Relaxed structures: Pm-3m TmMg(110) on P42/mnm ZnF2(110)

3 cells of TmMg(110) on 3 of ZnF2(110), with [1-11] along [1-10]; the film is strained by +2.7% and +2.3% in the plane and −1.1% along its normal. The learned potential PET-MAD placed the film on the substrate, for up to three pairs of terminations. DFT then relaxed up to 6 Å on each side of the interface, with the rest of the substrate held and the rest of the film rigid, and the same atoms of each slab alone.

The interface (72 F, 15 Mg, 15 Tm and 36 Zn atoms), relaxed in r2SCAN+rVV10:
138
Lattice="0 6.6227 0 -9.3961 0 0 0 0 44.8" pbc="T T F"
F -9.395 6.622 6.698
F -6.263 6.622 6.698
F -3.131 6.622 6.698
Zn -7.828 0.003 7.835
Zn -4.696 0.003 7.835
Zn -1.564 0.003 7.835
F -7.826 2.089 7.854
F -4.694 2.089 7.854
F -1.562 2.089 7.854
F -7.828 4.542 7.866
F -4.696 4.542 7.866
F -1.564 4.542 7.866
Zn -9.392 3.315 8.069
Zn -6.26 3.315 8.069
Zn -3.128 3.315 8.069
F -6.264 0.009 9.27
F -3.132 0.009 9.27
F 0 0.009 9.27
F -6.263 3.308 10.034
F -3.131 3.308 10.034
F 0.001 3.308 10.034
Zn -9.395 -0.001 11.266
Zn -6.263 -0.001 11.266
Zn -3.131 -0.001 11.266
F -7.828 1.308 11.314
F -4.696 1.308 11.314
F -1.564 1.308 11.314
Zn -7.829 3.31 11.347
Zn -4.697 3.31 11.347
Zn -1.565 3.31 11.347
F -7.828 5.313 11.311
F -4.696 5.313 11.311
F -1.564 5.313 11.311
F -6.264 3.311 12.613
F -3.132 3.311 12.613
F 0 3.311 12.613
F -6.264 0 13.313
F -3.132 0 13.313
F 0 0 13.313
Zn -7.83 0 14.619
Zn -4.698 0 14.619
Zn -1.566 0 14.619
F -7.83 2.005 14.619
F -4.698 2.005 14.619
F -1.566 2.005 14.619
Zn -6.264 3.311 14.619
Zn -3.132 3.311 14.619
Zn 0 3.311 14.619
F -7.83 4.617 14.619
F -4.698 4.617 14.619
F -1.566 4.617 14.619
F -6.264 0 15.925
F -3.132 0 15.925
F 0 0 15.925
F -6.264 3.311 16.624
F -3.132 3.311 16.624
F 0 3.311 16.624
Zn -6.264 0 17.93
Zn -3.132 0 17.93
Zn 0 0 17.93
F -7.83 1.306 17.93
F -4.698 1.306 17.93
F -1.566 1.306 17.93
Zn -7.83 3.311 17.93
Zn -4.698 3.311 17.93
Zn -1.566 3.311 17.93
F -7.83 5.317 17.93
F -4.698 5.317 17.93
F -1.566 5.317 17.93
F -6.264 3.311 19.236
F -3.132 3.311 19.236
F 0 3.311 19.236
F -6.264 0 19.935
F -3.132 0 19.935
F 0 0 19.935
Zn -7.844 6.463 21.113
F -7.786 1.935 21.199
F -1.652 2.037 21.244
Zn -0.015 3.257 21.19
Zn -3.141 3.437 21.202
F -4.811 4.621 21.181
F -4.632 1.986 21.291
Zn -6.232 3.222 21.25
F -7.794 4.506 21.295
F -1.501 4.646 21.3
Zn -4.709 6.607 21.293
Zn -1.6 0.044 21.372
F -9.288 0.174 22.512
F -6.437 0.132 22.609
F -3.207 6.486 22.588
F -9.248 2.909 23.113
F -3.37 3.58 23.168
F -6.214 2.748 23.296
Zn -7.849 1.435 23.468
Zn -4.418 2.259 24.152
Zn -1.481 3.396 24.286
F -2.53 1.561 24.399
Zn -7.517 5.11 24.666
Zn -2.603 6.205 25.047
F -8.904 1.276 25.092
F -5.302 0.978 25.321
Zn -0.349 5.152 25.515
F -5.66 5.038 25.724
F -7.126 2.96 25.757
F -4.008 3.179 26.005
F -1.438 2.057 26.861
Tm -8.632 2.086 26.994
Mg -5.697 3.446 27.013
Tm -2.341 4.067 27.136
Tm -5.302 6.52 27.177
Mg -2.118 0.437 27.684
F -6.511 1.662 27.718
Mg -8.613 5.288 27.827
F -3.917 1.506 27.935
Mg -3.848 5.109 29.912
Mg -7.136 0.705 30.048
Mg -0.658 2.927 30.043
Tm -3.843 1.84 30.114
Tm -6.932 4.139 30.166
Tm -0.772 6.18 30.323
Mg -2.277 0.749 32.698
Tm -8.541 1.853 32.698
Mg -5.409 2.956 32.698
Tm -2.277 4.06 32.698
Mg -8.541 5.164 32.698
Tm -5.409 6.268 32.698
Mg -6.975 0.751 35.322
Mg -0.711 2.958 35.322
Mg -3.843 5.166 35.322
Tm -3.847 1.852 35.41
Tm -6.979 4.06 35.41
Tm -0.715 6.267 35.41
Tm -8.547 1.851 37.903
Tm -2.283 4.059 37.903
Tm -5.415 6.266 37.903
Mg -2.282 0.75 38.07
Mg -5.414 2.957 38.07
Mg -8.546 5.165 38.07

The strained slab of Pm-3m TmMg(110) alone (15 Mg and 15 Tm atoms), relaxed in r2SCAN+rVV10:
30
Lattice="0 6.6227 0 -9.3961 0 0 0 0 24" pbc="T T F"
Mg -2.321 0.644 6.697
Mg -5.452 2.851 6.697
Mg -8.585 5.059 6.697
Tm -8.585 1.748 6.959
Tm -2.32 3.955 6.959
Tm -5.452 6.163 6.959
Tm -3.886 1.748 9.318
Tm -7.018 3.956 9.318
Tm -0.754 6.163 9.318
Mg -7.018 0.644 9.464
Mg -0.754 2.852 9.464
Mg -3.886 5.06 9.464
Mg -2.32 0.644 12.002
Tm -8.584 1.748 12.002
Mg -5.452 2.852 12.002
Tm -2.32 3.956 12.002
Mg -8.584 5.06 12.002
Tm -5.452 6.163 12.002
Mg -7.017 0.646 14.626
Mg -0.753 2.854 14.626
Mg -3.885 5.062 14.626
Tm -3.889 1.748 14.714
Tm -7.021 3.955 14.714
Tm -0.757 6.163 14.714
Tm -8.589 1.747 17.206
Tm -2.325 3.954 17.206
Tm -5.457 6.162 17.206
Mg -2.324 0.645 17.374
Mg -5.456 2.853 17.374
Mg -8.588 5.06 17.374
